Relaxed structures from a DFT study of an adlayer of SiCl on Si-terminated C54-TiSi2(111)

They can include metastable forms and reference structures, such as a clean host or a free molecule. Learned potentials proposed many of the starting structures, and made any amorphous part.

A slab (Cl8Si56Ti24), relaxed in rev-vdW-DF2 with the first 30 atoms held:
88
Lattice="11.8869 0 0 -3.2621 11.4608 0 0 0 25" pbc="T T F"
Si 0.07 2.651 6
Si 6.014 2.651 6
Si 2.945 6.471 6
Si 8.889 6.471 6
Si -0.123 10.292 6
Si 5.82 10.292 6
Si 3.042 1.896 6.934
Si 8.986 1.896 6.934
Si -0.026 5.716 6.934
Si 5.917 5.716 6.934
Si 2.849 9.536 6.934
Si 8.792 9.536 6.934
Ti 5.072 0.384 7.256
Ti 11.016 0.384 7.256
Ti 2.004 4.204 7.256
Ti 7.947 4.204 7.256
Ti -1.065 8.024 7.256
Ti 4.879 8.024 7.256
Ti -0.968 3.448 8.19
Ti 4.975 3.448 8.19
Ti 1.907 7.269 8.19
Ti 7.85 7.269 8.19
Ti -1.162 11.089 8.19
Ti 4.782 11.089 8.19
Si 1.062 1.936 8.512
Si 7.005 1.936 8.512
Si 3.937 5.757 8.512
Si 9.88 5.757 8.512
Si 0.868 9.577 8.512
Si 6.812 9.577 8.512
Si 9.951 1.206 9.426
Si 0.955 5.016 9.444
Si 6.892 5.002 9.435
Si -2.133 8.825 9.437
Si 3.83 8.852 9.428
Si 3.999 1.182 9.453
Si 2.927 3.438 9.737
Si 8.87 3.447 9.72
Si -0.138 7.261 9.725
Si 5.778 7.254 9.694
Si 2.745 11.101 9.711
Si 8.663 11.086 9.71
Si -0.01 2.692 10.629
Si 5.903 2.666 10.583
Si -0.253 10.31 10.635
Si 5.692 10.351 10.616
Si 2.765 6.504 10.655
Si 8.759 6.496 10.661
Ti 7.962 1.209 11.05
Ti -1.064 4.986 11.049
Ti 4.859 4.976 11.001
Ti 7.726 8.814 10.984
Ti 1.849 8.883 11.043
Ti 2.044 1.198 11.159
Ti 10.895 0.339 11.918
Ti 4.972 0.351 11.896
Ti 7.78 4.126 11.939
Ti -1.226 7.961 11.887
Ti 4.837 8.052 11.913
Ti 1.937 4.181 11.97
Si 9.964 2.713 12.213
Si 6.737 6.422 12.181
Si 4.048 2.715 12.261
Si -2.321 10.221 12.261
Si 3.815 10.399 12.25
Si 0.932 6.613 12.4
Si 9.425 5.798 13.005
Si 3.672 6.001 13.022
Si 0.398 9.625 12.99
Si 0.576 2.106 13.108
Si 6.137 10.101 13.085
Si 6.591 1.992 13.173
Si 2.64 8.148 13.339
Si 5.696 4.28 13.422
Si -0.188 4.384 13.354
Si 2.764 0.319 13.668
Si 9.022 8.025 13.866
Si 6.642 7.972 14.008
Si 0.467 0.097 14.263
Si 3.505 4.109 14.327
Cl 7.337 1.534 15.093
Cl -0.638 4.81 15.35
Cl 2.389 8.704 15.336
Cl 3.751 1.016 15.405
Cl -2.08 8.26 15.789
Cl 6.03 7.337 15.907
Cl 8.255 11.384 16.158
Cl 2.948 4.243 16.319

A slab (Cl8Si56Ti24), relaxed in rev-vdW-DF2 with the first 30 atoms held:
88
Lattice="11.8869 0 0 -3.2621 11.4608 0 0 0 25" pbc="T T F"
Si 0.07 2.651 6
Si 6.014 2.651 6
Si 2.945 6.471 6
Si 8.889 6.471 6
Si -0.123 10.292 6
Si 5.82 10.292 6
Si 3.042 1.896 6.934
Si 8.986 1.896 6.934
Si -0.026 5.716 6.934
Si 5.917 5.716 6.934
Si 2.849 9.536 6.934
Si 8.792 9.536 6.934
Ti 5.072 0.384 7.256
Ti 11.016 0.384 7.256
Ti 2.004 4.204 7.256
Ti 7.947 4.204 7.256
Ti -1.065 8.024 7.256
Ti 4.879 8.024 7.256
Ti -0.968 3.448 8.19
Ti 4.975 3.448 8.19
Ti 1.907 7.269 8.19
Ti 7.85 7.269 8.19
Ti -1.162 11.089 8.19
Ti 4.782 11.089 8.19
Si 1.062 1.936 8.512
Si 7.005 1.936 8.512
Si 3.937 5.757 8.512
Si 9.88 5.757 8.512
Si 0.868 9.577 8.512
Si 6.812 9.577 8.512
Si 9.977 1.208 9.415
Si 0.944 5.027 9.435
Si 6.881 4.995 9.43
Si -2.132 8.813 9.446
Si 3.808 8.853 9.433
Si 4.001 1.204 9.469
Si 8.877 3.448 9.729
Si -0.133 7.261 9.705
Si 5.788 7.254 9.709
Si 8.652 11.048 9.684
Si 2.723 11.087 9.725
Si 2.925 3.45 9.792
Si 5.888 2.619 10.601
Si -0.048 2.709 10.61
Si 2.856 6.538 10.619
Si -0.219 10.339 10.584
Si 5.719 10.323 10.596
Si 8.802 6.515 10.653
Ti 1.925 1.138 10.979
Ti 7.976 1.145 10.967
Ti 4.898 5.003 11.009
Ti 7.716 8.78 10.976
Ti -1.032 5.001 11.098
Ti 1.824 8.848 11.057
Ti 10.984 0.341 11.91
Ti 4.902 0.443 11.944
Ti -1.146 7.975 11.916
Ti 7.799 4.055 11.976
Ti 1.832 4.192 11.973
Ti 4.829 7.998 11.963
Si 9.872 2.591 12.222
Si 6.798 6.42 12.185
Si 0.989 6.584 12.215
Si 3.775 10.369 12.191
Si -2.341 10.151 12.309
Si 3.247 2.221 12.875
Si 0.259 9.845 12.918
Si 9.418 5.925 13.017
Si 6.119 10.136 13.042
Si 0.527 2.184 13.059
Si 5.441 3.432 13.061
Si 3.333 6.177 13.084
Si 6.928 1.647 13.222
Si -0.344 4.442 13.633
Si 9.028 8.136 13.897
Si 6.661 7.991 13.995
Si 0.685 0.172 14.24
Si 3.081 0.304 14.283
Si 9.319 3.938 14.25
Si 3.591 4.158 14.264
Cl 7.512 1.057 15.144
Cl 0.401 5.49 15.315
Cl -2.057 8.324 15.818
Cl 6.075 7.438 15.921
Cl 11.658 0.109 16.108
Cl 3.892 0.125 16.183
Cl 8.736 4.024 16.239
Cl 3.262 3.775 16.282

A slab (Cl8Si56Ti24), relaxed in rev-vdW-DF2 with the first 30 atoms held:
88
Lattice="11.8869 0 0 -3.2621 11.4608 0 0 0 25" pbc="T T F"
Si 0.07 2.651 6
Si 6.014 2.651 6
Si 2.945 6.471 6
Si 8.889 6.471 6
Si -0.123 10.292 6
Si 5.82 10.292 6
Si 3.042 1.896 6.934
Si 8.986 1.896 6.934
Si -0.026 5.716 6.934
Si 5.917 5.716 6.934
Si 2.849 9.536 6.934
Si 8.792 9.536 6.934
Ti 5.072 0.384 7.256
Ti 11.016 0.384 7.256
Ti 2.004 4.204 7.256
Ti 7.947 4.204 7.256
Ti -1.065 8.024 7.256
Ti 4.879 8.024 7.256
Ti -0.968 3.448 8.19
Ti 4.975 3.448 8.19
Ti 1.907 7.269 8.19
Ti 7.85 7.269 8.19
Ti -1.162 11.089 8.19
Ti 4.782 11.089 8.19
Si 1.062 1.936 8.512
Si 7.005 1.936 8.512
Si 3.937 5.757 8.512
Si 9.88 5.757 8.512
Si 0.868 9.577 8.512
Si 6.812 9.577 8.512
Si 3.99 1.171 9.441
Si 9.965 1.198 9.421
Si 0.96 5.021 9.433
Si 6.896 4.992 9.427
Si -2.135 8.827 9.425
Si 3.829 8.857 9.434
Si 2.902 3.433 9.698
Si 8.871 3.443 9.701
Si 5.782 7.245 9.688
Si -0.145 7.259 9.702
Si 2.735 11.126 9.726
Si 8.671 11.085 9.717
Si -0.071 2.672 10.621
Si 2.762 6.513 10.648
Si -0.258 10.275 10.637
Si 5.701 10.354 10.598
Si 8.757 6.487 10.668
Si 5.953 2.657 10.811
Ti 7.983 1.197 11
Ti -1.044 5.011 11.026
Ti 4.845 4.987 10.953
Ti 7.72 8.807 10.989
Ti 2.004 1.162 11.106
Ti 1.873 8.896 11.078
Ti 10.928 0.315 11.935
Ti 7.838 4.138 11.92
Ti 1.886 4.2 11.912
Ti -1.258 7.93 11.872
Ti 4.829 8.031 11.903
Ti 4.91 0.323 11.957
Si 3.882 2.706 12.078
Si 6.743 6.395 12.17
Si 3.889 10.46 12.238
Si 9.954 2.714 12.319
Si -2.336 10.156 12.322
Si 0.918 6.631 12.373
Si 9.463 5.757 13.005
Si 3.759 5.897 13.024
Si 0.352 9.486 12.992
Si 0.568 2.148 13.079
Si 6.307 9.839 13.072
Si 8.722 0.612 13.341
Si 5.742 4.024 13.291
Si -0.18 4.419 13.369
Si 2.664 8.035 13.359
Si 2.815 0.207 13.517
Si 9.063 7.964 13.91
Si 6.689 7.796 14.106
Si 3.524 3.918 14.172
Si 0.605 0.173 14.318
Cl 4.722 0.782 14.585
Cl 8.365 1.126 15.314
Cl -0.513 4.868 15.38
Cl 2.459 8.609 15.359
Cl -2.047 8.198 15.838
Cl 6.054 7.145 15.986
Cl 2.936 3.469 16.115
Cl 8.55 11.43 16.27

A slab (Cl8Si56Ti24), relaxed in rev-vdW-DF2 with the first 30 atoms held:
88
Lattice="11.8869 0 0 -3.2621 11.4608 0 0 0 25" pbc="T T F"
Si 0.07 2.651 6
Si 6.014 2.651 6
Si 2.945 6.471 6
Si 8.889 6.471 6
Si -0.123 10.292 6
Si 5.82 10.292 6
Si 3.042 1.896 6.934
Si 8.986 1.896 6.934
Si -0.026 5.716 6.934
Si 5.917 5.716 6.934
Si 2.849 9.536 6.934
Si 8.792 9.536 6.934
Ti 5.072 0.384 7.256
Ti 11.016 0.384 7.256
Ti 2.004 4.204 7.256
Ti 7.947 4.204 7.256
Ti -1.065 8.024 7.256
Ti 4.879 8.024 7.256
Ti -0.968 3.448 8.19
Ti 4.975 3.448 8.19
Ti 1.907 7.269 8.19
Ti 7.85 7.269 8.19
Ti -1.162 11.089 8.19
Ti 4.782 11.089 8.19
Si 1.062 1.936 8.512
Si 7.005 1.936 8.512
Si 3.937 5.757 8.512
Si 9.88 5.757 8.512
Si 0.868 9.577 8.512
Si 6.812 9.577 8.512
Si 9.933 1.188 9.429
Si 0.918 5.014 9.448
Si 6.893 5.012 9.434
Si 3.817 8.832 9.425
Si -2.1 8.854 9.423
Si 3.991 1.211 9.45
Si 8.882 3.449 9.741
Si 2.919 3.458 9.695
Si -0.153 7.256 9.722
Si 5.79 7.252 9.682
Si 2.743 11.092 9.726
Si 8.652 11.082 9.714
Si -0.103 2.696 10.552
Si 5.937 2.66 10.636
Si 8.807 6.521 10.553
Si -0.26 10.361 10.603
Si 2.839 6.506 10.677
Si 5.71 10.277 10.758
Ti 1.761 8.802 10.945
Ti 7.782 8.807 10.986
Ti 1.943 1.222 11.051
Ti 8.008 1.172 11.114
Ti -1.078 5.02 11.15
Ti 4.926 4.993 11.079
Ti 5.019 0.372 11.938
Ti 10.837 0.368 11.886
Ti 1.911 4.171 11.91
Ti 7.819 4.215 11.905
Ti -1.138 8.047 11.929
Ti 4.774 7.998 11.875
Si 6.777 6.568 12.146
Si 3.928 2.655 12.2
Si -2.096 10.46 12.25
Si 9.803 2.723 12.269
Si 0.876 6.476 12.263
Si 3.584 10.151 12.257
Si 0.243 2.579 12.919
Si 3.604 5.962 13.003
Si 9.095 6.324 12.958
Si 0.495 9.82 13.037
Si 6.621 2.189 13.094
Si 2.842 0.511 13.327
Si 6.515 9.328 13.265
Si 5.569 4.311 13.65
Si 8.766 8.721 13.689
Si 8.988 0.138 13.774
Si 3.353 8.145 14.022
Si 6.648 0.133 14.171
Si 3.264 4.007 14.235
Si 0.981 7.874 14.192
Cl 2.414 0.935 15.308
Cl 6.532 5.198 15.314
Cl 9.85 0.976 15.507
Cl -2.59 9.163 15.661
Cl 4.178 8.168 15.938
Cl 0.373 7.243 16.071
Cl 2.649 11.371 16.107
Cl 2.675 4.2 16.216

A slab (Cl10Si58Ti24), relaxed in rev-vdW-DF2 with the first 30 atoms held:
92
Lattice="11.8869 0 0 -3.2621 11.4608 0 0 0 25" pbc="T T F"
Si 0.07 2.651 6
Si 6.014 2.651 6
Si 2.945 6.471 6
Si 8.889 6.471 6
Si -0.123 10.292 6
Si 5.82 10.292 6
Si 3.042 1.896 6.934
Si 8.986 1.896 6.934
Si -0.026 5.716 6.934
Si 5.917 5.716 6.934
Si 2.849 9.536 6.934
Si 8.792 9.536 6.934
Ti 5.072 0.384 7.256
Ti 11.016 0.384 7.256
Ti 2.004 4.204 7.256
Ti 7.947 4.204 7.256
Ti -1.065 8.024 7.256
Ti 4.879 8.024 7.256
Ti -0.968 3.448 8.19
Ti 4.975 3.448 8.19
Ti 1.907 7.269 8.19
Ti 7.85 7.269 8.19
Ti -1.162 11.089 8.19
Ti 4.782 11.089 8.19
Si 1.062 1.936 8.512
Si 7.005 1.936 8.512
Si 3.937 5.757 8.512
Si 9.88 5.757 8.512
Si 0.868 9.577 8.512
Si 6.812 9.577 8.512
Si 3.99 1.195 9.433
Si 9.924 1.205 9.45
Si 0.959 5.019 9.447
Si 6.891 5.014 9.431
Si 3.809 8.845 9.431
Si -2.133 8.858 9.422
Si 2.915 3.442 9.738
Si -0.16 7.26 9.671
Si 5.768 7.271 9.674
Si 2.745 11.098 9.739
Si 8.66 11.085 9.727
Si 8.871 3.455 9.751
Si -0.065 2.664 10.596
Si 5.895 2.665 10.573
Si 8.839 6.498 10.619
Si -0.225 10.312 10.639
Si 2.853 6.499 10.689
Si 5.702 10.298 10.671
Ti -1.058 4.958 10.998
Ti 4.886 4.965 11.006
Ti 2.019 1.185 11.064
Ti 7.958 1.19 11.131
Ti 1.851 8.841 11.086
Ti 7.779 8.796 11.068
Ti -1.221 8.026 11.827
Ti 4.881 0.337 11.899
Si 6.806 6.517 11.919
Ti 4.766 7.959 11.944
Ti 10.918 0.345 11.971
Ti 1.886 4.24 11.989
Ti 7.885 4.239 12.008
Si 0.782 6.59 12.092
Si 3.862 2.682 12.22
Si -2.2 10.338 12.175
Si 3.81 10.38 12.248
Si 9.91 2.704 12.255
Si 6.357 2.236 12.919
Si 0.472 2.28 12.988
Si 0.438 9.582 13.028
Si 9.982 5.924 13.205
Si 6.558 9.505 13.205
Si 4.06 5.762 13.276
Si 8.736 0.202 13.439
Si 2.604 8.127 13.481
Si 8.69 8.11 13.542
Si 2.996 0.32 13.774
Si -0.094 4.544 13.895
Si 5.874 4.364 13.979
Si 0.672 0.28 14.177
Si 7.78 5.806 14.287
Si 1.916 5.89 14.278
Si 5.9 7.461 14.307
Cl 2.465 9.252 15.285
Cl 8.321 0.875 15.36
Cl 9.408 8.701 15.423
Cl 3.818 0.833 15.624
Cl -0.614 3.603 15.706
Cl 5.442 3.709 15.914
Cl 0.061 0.288 16.168
Cl 8.362 5.525 16.274
Cl 5.378 7.684 16.3
Cl 2.099 5.809 16.352

A slab (Cl10Si58Ti24), relaxed in rev-vdW-DF2 with the first 30 atoms held:
92
Lattice="11.8869 0 0 -3.2621 11.4608 0 0 0 25" pbc="T T F"
Si 0.07 2.651 6
Si 6.014 2.651 6
Si 2.945 6.471 6
Si 8.889 6.471 6
Si -0.123 10.292 6
Si 5.82 10.292 6
Si 3.042 1.896 6.934
Si 8.986 1.896 6.934
Si -0.026 5.716 6.934
Si 5.917 5.716 6.934
Si 2.849 9.536 6.934
Si 8.792 9.536 6.934
Ti 5.072 0.384 7.256
Ti 11.016 0.384 7.256
Ti 2.004 4.204 7.256
Ti 7.947 4.204 7.256
Ti -1.065 8.024 7.256
Ti 4.879 8.024 7.256
Ti -0.968 3.448 8.19
Ti 4.975 3.448 8.19
Ti 1.907 7.269 8.19
Ti 7.85 7.269 8.19
Ti -1.162 11.089 8.19
Ti 4.782 11.089 8.19
Si 1.062 1.936 8.512
Si 7.005 1.936 8.512
Si 3.937 5.757 8.512
Si 9.88 5.757 8.512
Si 0.868 9.577 8.512
Si 6.812 9.577 8.512
Si 3.995 1.193 9.428
Si 9.971 1.206 9.417
Si 0.933 5.031 9.435
Si 6.874 5.013 9.44
Si -2.125 8.818 9.423
Si 3.826 8.849 9.43
Si 8.865 3.447 9.72
Si 2.924 3.458 9.732
Si -0.142 7.271 9.701
Si 5.788 7.253 9.71
Si 2.704 11.09 9.71
Si 8.665 11.069 9.661
Si -0.038 2.727 10.611
Si 2.856 6.503 10.623
Si 8.789 6.508 10.614
Si 5.886 2.643 10.674
Si -0.251 10.312 10.665
Si 5.741 10.31 10.671
Ti 1.976 1.17 10.987
Ti 7.973 1.176 11.014
Ti 1.822 8.827 11.013
Ti 7.753 8.8 10.958
Ti -1.054 5.036 11.114
Ti 4.923 4.991 11.119
Ti 11.025 0.39 11.852
Ti 7.799 4.114 11.931
Ti 1.871 4.173 11.934
Ti -1.227 7.942 11.889
Ti 4.929 0.315 11.955
Ti 4.874 8.023 11.953
Si 9.878 2.61 12.195
Si 6.868 6.511 12.203
Si 0.968 6.604 12.201
Si -2.303 10.192 12.239
Si 3.85 2.582 12.256
Si 3.674 10.282 12.251
Si 0.57 2.242 13.015
Si 0.388 9.559 12.988
Si 6.685 2.021 13.127
Si 3.567 5.904 13.087
Si 9.316 5.908 13.077
Si 6.03 10.522 13.15
Si 2.666 8.077 13.331
Si 5.679 4.182 13.646
Si -0.294 4.506 13.589
Si 3.148 0.283 13.905
Si 8.925 8.159 13.865
Si 6.539 8.279 13.995
Si 0.766 0.221 14.122
Si 7.306 0.112 14.233
Si 9.427 3.823 14.201
Si 3.407 3.906 14.252
Cl 0.354 5.565 15.296
Cl 2.178 8.558 15.301
Cl 6.46 5.07 15.404
Cl -2.117 8.315 15.77
Cl 3.858 0.347 15.867
Cl 6 8.302 16.016
Cl 0.005 0.124 16.055
Cl 9.109 2.957 16.058
Cl 2.886 3.528 16.215
Cl 3.99 11.312 16.288

A slab (Cl10Si58Ti24), relaxed in rev-vdW-DF2 with the first 30 atoms held:
92
Lattice="11.8869 0 0 -3.2621 11.4608 0 0 0 25" pbc="T T F"
Si 0.07 2.651 6
Si 6.014 2.651 6
Si 2.945 6.471 6
Si 8.889 6.471 6
Si -0.123 10.292 6
Si 5.82 10.292 6
Si 3.042 1.896 6.934
Si 8.986 1.896 6.934
Si -0.026 5.716 6.934
Si 5.917 5.716 6.934
Si 2.849 9.536 6.934
Si 8.792 9.536 6.934
Ti 5.072 0.384 7.256
Ti 11.016 0.384 7.256
Ti 2.004 4.204 7.256
Ti 7.947 4.204 7.256
Ti -1.065 8.024 7.256
Ti 4.879 8.024 7.256
Ti -0.968 3.448 8.19
Ti 4.975 3.448 8.19
Ti 1.907 7.269 8.19
Ti 7.85 7.269 8.19
Ti -1.162 11.089 8.19
Ti 4.782 11.089 8.19
Si 1.062 1.936 8.512
Si 7.005 1.936 8.512
Si 3.937 5.757 8.512
Si 9.88 5.757 8.512
Si 0.868 9.577 8.512
Si 6.812 9.577 8.512
Si 4 1.207 9.439
Si 9.967 1.206 9.418
Si 0.934 5.02 9.443
Si 6.879 5.023 9.435
Si -2.122 8.825 9.421
Si 3.812 8.848 9.432
Si 8.868 3.447 9.723
Si 2.928 3.461 9.745
Si -0.145 7.263 9.7
Si 5.785 7.261 9.708
Si 2.71 11.092 9.711
Si 8.666 11.078 9.667
Si 5.908 2.669 10.629
Si 2.853 6.512 10.628
Si 8.79 6.5 10.62
Si -0.261 10.305 10.604
Si -0.017 2.696 10.676
Si 5.739 10.306 10.691
Ti 7.759 8.801 10.95
Ti 7.955 1.168 11.003
Ti 1.795 8.827 11.015
Ti 2.04 1.184 11.12
Ti -1.04 5.028 11.131
Ti 4.923 5.001 11.105
Ti 10.961 0.392 11.84
Ti 4.924 0.334 11.935
Ti 7.791 4.132 11.924
Ti -1.241 7.954 11.876
Ti 1.895 4.174 11.968
Ti 4.862 8.034 11.95
Si 9.831 2.612 12.172
Si 3.973 2.688 12.21
Si 6.864 6.528 12.206
Si 0.96 6.601 12.196
Si -2.319 10.216 12.231
Si 3.631 10.271 12.254
Si 0.315 9.635 12.981
Si 6.644 2.045 13.097
Si 0.728 2.126 13.125
Si 3.598 5.932 13.09
Si 9.333 5.906 13.088
Si 5.976 10.59 13.19
Si 2.631 8.073 13.325
Si -0.299 4.387 13.596
Si 2.659 0.329 13.674
Si 5.726 4.245 13.652
Si 8.908 8.162 13.854
Si 6.515 8.316 13.988
Si 0.322 0.101 14.2
Si 7.234 0.129 14.226
Si 9.396 3.802 14.188
Si 3.468 3.971 14.308
Cl 0.339 5.485 15.284
Cl 2.088 8.556 15.282
Cl 3.704 0.857 15.427
Cl 6.514 5.112 15.42
Cl -2.112 8.355 15.753
Cl 9.057 2.913 16.032
Cl 5.942 8.331 16.001
Cl 8.173 11.439 16.119
Cl 3.094 3.937 16.349
Cl 3.756 11.354 16.275

A slab (Cl10Si58Ti24), relaxed in rev-vdW-DF2 with the first 30 atoms held:
92
Lattice="11.8869 0 0 -3.2621 11.4608 0 0 0 25" pbc="T T F"
Si 0.07 2.651 6
Si 6.014 2.651 6
Si 2.945 6.471 6
Si 8.889 6.471 6
Si -0.123 10.292 6
Si 5.82 10.292 6
Si 3.042 1.896 6.934
Si 8.986 1.896 6.934
Si -0.026 5.716 6.934
Si 5.917 5.716 6.934
Si 2.849 9.536 6.934
Si 8.792 9.536 6.934
Ti 5.072 0.384 7.256
Ti 11.016 0.384 7.256
Ti 2.004 4.204 7.256
Ti 7.947 4.204 7.256
Ti -1.065 8.024 7.256
Ti 4.879 8.024 7.256
Ti -0.968 3.448 8.19
Ti 4.975 3.448 8.19
Ti 1.907 7.269 8.19
Ti 7.85 7.269 8.19
Ti -1.162 11.089 8.19
Ti 4.782 11.089 8.19
Si 1.062 1.936 8.512
Si 7.005 1.936 8.512
Si 3.937 5.757 8.512
Si 9.88 5.757 8.512
Si 0.868 9.577 8.512
Si 6.812 9.577 8.512
Si 3.988 1.193 9.439
Si 0.965 5.016 9.417
Si 6.879 5.02 9.427
Si -2.132 8.861 9.431
Si 3.808 8.852 9.43
Si 9.921 1.202 9.457
Si 2.915 3.444 9.716
Si 8.858 3.454 9.741
Si -0.151 7.273 9.698
Si 5.765 7.277 9.672
Si 2.738 11.102 9.727
Si 8.675 11.1 9.737
Si -0.061 2.693 10.612
Si 5.893 2.658 10.555
Si 8.826 6.521 10.626
Si -0.222 10.317 10.643
Si 2.863 6.48 10.704
Si 5.722 10.32 10.655
Ti -1.077 4.989 10.886
Ti 2.006 1.19 11.083
Ti 7.968 1.201 11.149
Ti 4.899 4.968 11.051
Ti 1.864 8.837 11.122
Ti 7.786 8.823 11.097
Ti 4.895 0.347 11.898
Ti 1.907 4.208 11.925
Si 6.8 6.545 11.918
Ti -1.2 7.975 11.928
Ti 4.737 7.965 11.919
Ti 10.926 0.339 11.97
Ti 7.829 4.24 11.995
Si 0.796 6.432 12.117
Si 3.862 2.664 12.228
Si -2.167 10.333 12.213
Si 3.826 10.402 12.211
Si 9.925 2.804 12.264
Si 6.304 2.286 12.92
Si 0.388 2.359 13.008
Si 0.434 9.667 13.066
Si 9.996 5.686 13.195
Si 3.698 5.814 13.231
Si 6.487 9.511 13.198
Si 8.768 0.231 13.444
Si 8.601 8.048 13.555
Si 2.601 8.133 13.624
Si 2.988 0.386 13.801
Si 5.732 4.551 13.84
Si 0.165 4.62 13.905
Si 0.659 0.342 14.17
Si 7.803 5.725 14.249
Si 0.366 7.604 14.241
Si 5.963 7.422 14.288
Cl 3.138 9.406 15.244
Cl 8.38 0.973 15.344
Cl 9.084 8.841 15.442
Cl 3.854 0.767 15.662
Cl 5.247 3.772 15.734
Cl 0.667 4.201 15.893
Cl 0.09 0.526 16.171
Cl 8.427 5.319 16.201
Cl 0.073 7.522 16.292
Cl 5.559 7.47 16.325

A slab (Cl12Si60Ti24), relaxed in rev-vdW-DF2 with the first 30 atoms held:
96
Lattice="11.8869 0 0 -3.2621 11.4608 0 0 0 25" pbc="T T F"
Si 0.07 2.651 6
Si 6.014 2.651 6
Si 2.945 6.471 6
Si 8.889 6.471 6
Si -0.123 10.292 6
Si 5.82 10.292 6
Si 3.042 1.896 6.934
Si 8.986 1.896 6.934
Si -0.026 5.716 6.934
Si 5.917 5.716 6.934
Si 2.849 9.536 6.934
Si 8.792 9.536 6.934
Ti 5.072 0.384 7.256
Ti 11.016 0.384 7.256
Ti 2.004 4.204 7.256
Ti 7.947 4.204 7.256
Ti -1.065 8.024 7.256
Ti 4.879 8.024 7.256
Ti -0.968 3.448 8.19
Ti 4.975 3.448 8.19
Ti 1.907 7.269 8.19
Ti 7.85 7.269 8.19
Ti -1.162 11.089 8.19
Ti 4.782 11.089 8.19
Si 1.062 1.936 8.512
Si 7.005 1.936 8.512
Si 3.937 5.757 8.512
Si 9.88 5.757 8.512
Si 0.868 9.577 8.512
Si 6.812 9.577 8.512
Si 3.99 1.206 9.445
Si 9.933 1.206 9.445
Si 0.944 5.011 9.421
Si 6.887 5.011 9.421
Si -2.145 8.866 9.421
Si 3.798 8.866 9.421
Si 2.926 3.45 9.743
Si 8.869 3.45 9.744
Si -0.179 7.275 9.658
Si 5.765 7.275 9.658
Si 2.735 11.108 9.748
Si 8.678 11.108 9.748
Si -0.031 2.668 10.634
Si 5.913 2.669 10.634
Si 2.907 6.512 10.622
Si 8.851 6.512 10.622
Si -0.22 10.308 10.658
Si 5.723 10.308 10.658
Ti -1.06 4.964 10.968
Ti 4.883 4.965 10.968
Ti 2.044 1.189 11.129
Ti 7.987 1.19 11.13
Ti 1.824 8.801 11.081
Ti 7.767 8.801 11.081
Si 0.849 6.502 11.888
Si 6.793 6.502 11.888
Ti -1.177 7.987 11.92
Ti 4.766 7.987 11.921
Ti 4.933 0.311 11.977
Ti 10.877 0.312 11.977
Ti 1.923 4.218 12
Ti 7.867 4.218 12
Si 4.007 2.726 12.229
Si 9.952 2.727 12.231
Si -2.178 10.333 12.194
Si 3.766 10.334 12.195
Si 0.533 2.154 13.056
Si 6.474 2.156 13.056
Si 4.076 5.844 13.221
Si 10.02 5.844 13.221
Si 0.506 9.589 13.179
Si 6.451 9.587 13.179
Si 2.628 8.093 13.476
Si 8.573 8.093 13.476
Si 2.817 0.433 13.646
Si 8.761 0.43 13.647
Si -0.082 4.353 13.924
Si 5.862 4.356 13.925
Si 1.895 5.754 14.249
Si 7.84 5.755 14.249
Si 0.582 0.159 14.305
Si 6.525 0.162 14.305
Si 0.069 7.473 14.278
Si 6.011 7.472 14.279
Cl 3.452 1.545 15.315
Cl 9.396 1.541 15.316
Cl 3.026 8.899 15.383
Cl 8.97 8.898 15.383
Cl -0.316 3.811 15.928
Cl 5.628 3.813 15.93
Cl 2.566 5.509 16.212
Cl 8.512 5.511 16.212
Cl -0.197 7.573 16.335
Cl 5.746 7.573 16.336
Cl 0.373 0.364 16.375
Cl 6.315 0.365 16.375

A slab (Cl12Si60Ti24), relaxed in rev-vdW-DF2 with the first 30 atoms held:
96
Lattice="11.8869 0 0 -3.2621 11.4608 0 0 0 25" pbc="T T F"
Si 0.07 2.651 6
Si 6.014 2.651 6
Si 2.945 6.471 6
Si 8.889 6.471 6
Si -0.123 10.292 6
Si 5.82 10.292 6
Si 3.042 1.896 6.934
Si 8.986 1.896 6.934
Si -0.026 5.716 6.934
Si 5.917 5.716 6.934
Si 2.849 9.536 6.934
Si 8.792 9.536 6.934
Ti 5.072 0.384 7.256
Ti 11.016 0.384 7.256
Ti 2.004 4.204 7.256
Ti 7.947 4.204 7.256
Ti -1.065 8.024 7.256
Ti 4.879 8.024 7.256
Ti -0.968 3.448 8.19
Ti 4.975 3.448 8.19
Ti 1.907 7.269 8.19
Ti 7.85 7.269 8.19
Ti -1.162 11.089 8.19
Ti 4.782 11.089 8.19
Si 1.062 1.936 8.512
Si 7.005 1.936 8.512
Si 3.937 5.757 8.512
Si 9.88 5.757 8.512
Si 0.868 9.577 8.512
Si 6.812 9.577 8.512
Si 4.007 1.189 9.438
Si 9.936 1.201 9.427
Si 0.922 5.022 9.418
Si 6.881 5.02 9.433
Si -2.153 8.865 9.413
Si 3.804 8.866 9.426
Si -0.181 7.283 9.654
Si 5.772 7.282 9.658
Si 8.667 11.092 9.733
Si 2.886 3.451 9.753
Si 8.882 3.462 9.755
Si 2.755 11.114 9.752
Si -0.053 2.684 10.617
Si 5.96 2.691 10.596
Si 2.908 6.514 10.633
Si 8.845 6.517 10.616
Si -0.199 10.317 10.658
Si 5.695 10.306 10.662
Ti 1.998 1.163 11.006
Ti -1.06 4.978 11.032
Ti 7.979 1.191 11.071
Ti 4.888 4.962 11.064
Ti 1.85 8.832 11.116
Ti 7.758 8.809 11.053
Ti 4.888 0.344 11.944
Si 0.865 6.529 11.894
Si 6.797 6.534 11.9
Ti -1.184 7.987 11.895
Ti 4.745 7.977 11.892
Ti 10.979 0.337 12.017
Ti 7.849 4.219 11.995
Si 3.982 2.699 12.124
Ti 1.89 4.189 12.121
Si 9.922 2.709 12.215
Si -2.109 10.323 12.16
Si 3.809 10.429 12.273
Si 6.515 2.048 12.98
Si 0.55 2.16 13.029
Si 9.923 5.94 13.218
Si 0.476 9.511 13.154
Si 6.441 9.53 13.16
Si 4.093 5.919 13.307
Si 8.774 0.307 13.39
Si 8.6 8.166 13.425
Si 2.627 8.219 13.523
Si 5.903 4.319 13.805
Si -0.164 4.461 13.797
Si 2.725 2.214 14.115
Si 0.57 0.118 14.338
Si 7.773 5.811 14.272
Si 1.855 5.895 14.285
Si -0.071 7.422 14.292
Si 5.907 7.462 14.305
Si -0.279 11.351 14.451
Cl 8.291 0.976 15.309
Cl 3.045 9.279 15.291
Cl 8.886 8.972 15.363
Cl -0.796 3.682 15.628
Cl 5.527 3.559 15.722
Cl 2.416 2.717 16.118
Cl 11.673 0.444 16.251
Cl 8.303 5.552 16.274
Cl 2.431 5.883 16.296
Cl -0.422 7.515 16.334
Cl 5.603 7.627 16.352
Cl 0.343 11.038 16.41
